Relaxed surfaces of SrBa2Ti2O7 (R-3m)

Miller indices refer to the conventional cell with roughly a = 5.9 Å, c = 36.3 Å. A slab's termination, or an adsorbate's site, needn't be the most stable one. Unless it was free, the lattice is the bulk crystal's, which may come from another functional.

A (11-20) slab (16 Ba, 56 O, 8 Sr and 16 Ti atoms), relaxed in r2SCAN with the first 40 atoms held:
96
Lattice="10.212 0 0 3.404 12.2592 0 0 0 27.6376" pbc="T T F"
Sr 5.106 0 12.345
Ba 8.51 1.141 12.345
O 3.251 1.471 12.345
Ti 1.702 2.458 12.345
Ba 5.106 3.519 12.345
O 10.238 3.872 12.345
Ti 8.51 4.533 12.345
O 5.106 5.985 12.345
Sr 1.702 6.13 12.345
O 8.51 6.274 12.345
Ti 5.106 7.726 12.345
O 3.378 8.387 12.345
Ba 8.51 8.741 12.345
Ti 11.914 9.801 12.345
O 10.365 10.789 12.345
Ba 5.106 11.119 12.345
O 0.928 1.471 13.686
O 12.688 10.789 13.686
O 2.54 3.872 13.796
O 7.646 3.872 13.842
O 5.97 8.387 13.842
O 11.076 8.387 13.796
O 6.034 1.471 13.952
O 7.582 10.789 13.952
Sr 0 0 15.293
Ba 3.404 1.141 15.293
O 8.357 1.471 15.293
Ti 6.808 2.458 15.293
Ba 10.212 3.519 15.293
O 5.132 3.872 15.293
Ti 3.404 4.533 15.293
O 10.212 5.985 15.293
Sr 6.808 6.13 15.293
O 3.404 6.274 15.293
Ti 10.212 7.726 15.293
O 8.484 8.387 15.293
Ba 3.404 8.741 15.293
Ti 6.808 9.801 15.293
O 5.259 10.789 15.293
Ba 10.212 11.119 15.293
O 6.091 1.28 8.127
O 7.525 10.979 8.127
O 2.605 3.558 8.27
O 11.011 8.701 8.27
Ba 3.68 1.204 8.867
Ba 9.936 11.055 8.867
O 8.647 1.845 9.115
O 4.969 10.414 9.115
O 4.226 6.143 9.161
O 9.39 6.116 9.161
Sr 0 0 9.325
Ti 6.862 2.234 9.408
Ba 10.4 3.796 9.399
Ti 3.647 4.455 9.416
Ti 9.969 7.805 9.416
Ba 3.217 8.463 9.399
Ti 6.754 10.025 9.408
O 5.222 3.474 9.604
O 8.394 8.786 9.604
Sr 6.808 6.13 9.926
O 6.464 1.147 10.775
O 7.152 11.112 10.775
O 0.936 1.511 10.909
O 7.643 3.911 10.853
O 5.973 8.348 10.853
O 12.68 10.748 10.909
O 2.615 4.215 10.962
O 11.001 8.044 10.962
O 6.042 1.511 16.728
O 7.721 4.215 16.676
O 5.895 8.044 16.676
O 7.574 10.748 16.728
O 2.537 3.911 16.784
O 11.079 8.348 16.784
O 1.358 1.147 16.863
O 12.258 11.112 16.863
Sr 1.702 6.13 17.711
O 10.328 3.474 18.034
O 3.288 8.786 18.034
Ti 1.756 2.234 18.23
Ba 5.293 3.796 18.239
Ti 8.753 4.455 18.221
Ti 4.863 7.805 18.221
Ba 8.323 8.463 18.239
Ti 11.861 10.025 18.23
Sr 5.106 0 18.313
O 3.541 1.845 18.522
O 4.284 6.116 18.477
O 9.332 6.143 18.477
O 10.076 10.414 18.522
Ba 8.786 1.204 18.771
Ba 4.83 11.055 18.771
O 7.711 3.558 19.368
O 5.905 8.701 19.368
O 0.985 1.28 19.51
O 12.631 10.979 19.51

A (01-12) slab (12 Ba, 42 O, 6 Sr and 12 Ti atoms), relaxed in r2SCAN with the first 31 atoms held:
72
Lattice="5.8959 0 0 0 12.723 0 0 0 30.5596" pbc="T T F"
Ti 0 1.458 12.338
O 0 7.619 12.31
Ba 2.948 7.967 12.379
O 1.341 0.299 12.82
O 4.555 0.299 12.82
Sr 0 4.995 13.32
Sr 2.948 11.357 13.32
O 1.341 9.692 13.821
O 4.555 9.692 13.821
Ba 2.948 2.024 14.262
O 0 2.372 14.331
Ti 0 8.533 14.303
O 1.451 6.946 14.731
O 4.445 6.946 14.731
O 2.948 4.401 14.922
Ba 0 12.001 15.265
Ti 2.948 6.078 15.387
O 2.948 12.277 15.501
O 0 9.07 16.059
Ti 0 2.547 16.173
Ba 2.948 9.347 16.295
O 0 4.224 16.639
O 1.497 1.679 16.829
O 4.399 1.679 16.829
O 2.948 6.252 17.23
Ti 2.948 0.092 17.258
Ba 0 6.6 17.299
O 1.607 11.656 17.74
O 4.289 11.656 17.74
Sr 2.948 3.629 18.24
Sr 0 9.991 18.24
Sr 0.176 12.234 7.736
O 1.374 1.383 8.07
O 4.307 11.034 8.823
O 1.59 11.006 9.053
Ba 0.212 3.201 9.328
Sr 2.834 6.251 9.263
O 3.144 3.767 9.518
Ti 3.019 9.965 9.5
O 0.317 5.884 9.767
O 4.329 8.215 9.771
O 1.577 8.352 9.915
Ba 2.77 0.639 9.993
Ti 0.028 7.515 10.436
O 5.815 0.927 10.554
O 3.159 10.468 11.179
Ti 3.092 3.862 11.315
Ba 5.865 10.942 11.266
O 3.107 5.631 11.563
O 1.542 3.043 11.877
O 4.615 3.136 12.009
O 1.886 8.521 18.659
O 4.526 8.17 19.021
Ba 0.078 0.837 19.176
O 2.999 1.004 19.287
Ti 2.971 7.19 19.324
O 1.389 5.869 19.545
O 4.262 5.267 19.641
O 0.728 3.178 19.796
Ba 2.981 10.546 20.092
Ti 0.078 4.786 20.242
O 0.326 10.562 20.488
Ti 3.053 1.013 21.129
O 2.9 7.582 21.113
Ba 0.076 8.029 21.438
O 4.448 12.528 21.46
O 1.578 0.009 21.699
O 3.377 2.615 21.687
Ba 2.976 5.032 22.048
O 0.097 5.309 21.966
Ti 0.099 11.564 21.971
O 5.874 10.266 23.083

A (11-20) slab (24 Ba, 84 O, 12 Sr and 24 Ti atoms), relaxed in r2SCAN with the first 56 atoms held:
144
Lattice="10.212 0 0 3.404 12.2592 0 0 0 33.5336" pbc="T T F"
O 0.928 1.471 13.686
O 12.688 10.789 13.686
O 2.54 3.872 13.796
O 7.646 3.872 13.842
O 5.97 8.387 13.842
O 11.076 8.387 13.796
O 6.034 1.471 13.952
O 7.582 10.789 13.952
Sr 0 0 15.293
Ba 3.404 1.141 15.293
O 8.357 1.471 15.293
Ti 6.808 2.458 15.293
Ba 10.212 3.519 15.293
O 5.132 3.872 15.293
Ti 3.404 4.533 15.293
O 10.212 5.985 15.293
Sr 6.808 6.13 15.293
O 3.404 6.274 15.293
Ti 10.212 7.726 15.293
O 8.484 8.387 15.293
Ba 3.404 8.741 15.293
Ti 6.808 9.801 15.293
O 5.259 10.789 15.293
Ba 10.212 11.119 15.293
O 6.034 1.471 16.634
O 7.582 10.789 16.634
O 7.646 3.872 16.744
O 5.97 8.387 16.744
O 2.54 3.872 16.79
O 11.076 8.387 16.79
O 0.928 1.471 16.9
O 12.688 10.789 16.9
Sr 5.106 0 18.241
Ba 8.51 1.141 18.241
O 3.251 1.471 18.241
Ti 1.702 2.458 18.241
Ba 5.106 3.519 18.241
O 10.238 3.872 18.241
Ti 8.51 4.533 18.241
O 5.106 5.985 18.241
Sr 1.702 6.13 18.241
O 8.51 6.274 18.241
Ti 5.106 7.726 18.241
O 3.378 8.387 18.241
Ba 8.51 8.741 18.241
Ti 11.914 9.801 18.241
O 10.365 10.789 18.241
Ba 5.106 11.119 18.241
O 0.928 1.471 19.582
O 12.688 10.789 19.582
O 2.54 3.872 19.692
O 7.646 3.872 19.738
O 5.97 8.387 19.738
O 11.076 8.387 19.692
O 6.034 1.471 19.848
O 7.582 10.789 19.848
O 6.136 1.304 8.047
O 7.481 10.956 8.047
O 2.608 3.598 8.315
O 11.008 8.661 8.315
Ba 3.701 1.233 8.612
Ba 9.915 11.026 8.612
O 8.703 1.898 9.004
O 4.914 10.362 9.004
Sr 0 0 9.316
O 4.276 6.08 9.253
O 9.34 6.179 9.253
Ti 6.921 2.171 9.394
Ba 10.401 3.856 9.438
Ba 3.215 8.404 9.438
Ti 6.695 10.088 9.394
Ti 3.664 4.406 9.513
Ti 9.952 7.853 9.513
O 5.185 3.328 9.678
O 8.431 8.931 9.678
Sr 6.808 6.13 10.047
O 6.643 0.938 10.665
O 6.973 11.321 10.665
O 0.948 1.494 10.929
O 7.666 3.79 10.886
O 5.95 8.469 10.886
O 12.668 10.765 10.929
O 2.612 4.169 11.047
O 11.004 8.091 11.047
Sr 5.106 0 12.203
Ti 1.74 2.463 12.32
Ti 8.508 4.507 12.349
O 5.306 6.008 12.252
O 8.31 6.252 12.252
Ti 5.108 7.752 12.349
Ti 11.876 9.796 12.32
Ba 8.571 1.085 12.387
Ba 5.128 3.514 12.415
O 10.268 3.945 12.357
O 3.348 8.314 12.357
Ba 8.488 8.745 12.415
Ba 5.045 11.174 12.387
O 3.289 1.561 12.466
O 10.327 10.698 12.466
Sr 1.702 6.13 12.63
Sr 6.808 6.13 20.904
Ba 3.465 1.085 21.147
O 8.395 1.561 21.068
Ba 10.234 3.514 21.118
Ba 3.382 8.745 21.118
O 5.221 10.698 21.068
Ba 10.152 11.174 21.147
Ti 6.846 2.463 21.213
O 5.162 3.945 21.177
Ti 3.402 4.507 21.184
Ti 10.214 7.752 21.184
O 8.454 8.314 21.177
Ti 6.77 9.796 21.213
Sr 0 0 21.33
O 10.412 6.008 21.282
O 3.204 6.252 21.282
O 7.718 4.169 22.486
O 5.898 8.091 22.486
O 6.054 1.494 22.605
O 2.56 3.79 22.648
O 11.056 8.469 22.648
O 7.562 10.765 22.605
O 1.537 0.938 22.869
O 12.079 11.321 22.869
Sr 1.702 6.13 23.486
O 10.291 3.328 23.855
O 3.325 8.931 23.855
Ti 8.77 4.406 24.021
Ti 4.846 7.853 24.021
Ti 1.815 2.171 24.14
Ba 5.295 3.856 24.095
Ba 8.321 8.404 24.095
Ti 11.801 10.088 24.14
Sr 5.106 0 24.218
O 9.382 6.08 24.28
O 4.234 6.179 24.28
O 3.597 1.898 24.529
O 10.02 10.362 24.529
Ba 8.807 1.233 24.922
Ba 4.809 11.026 24.922
O 7.714 3.598 25.218
O 5.902 8.661 25.218
O 1.03 1.304 25.486
O 12.587 10.956 25.486
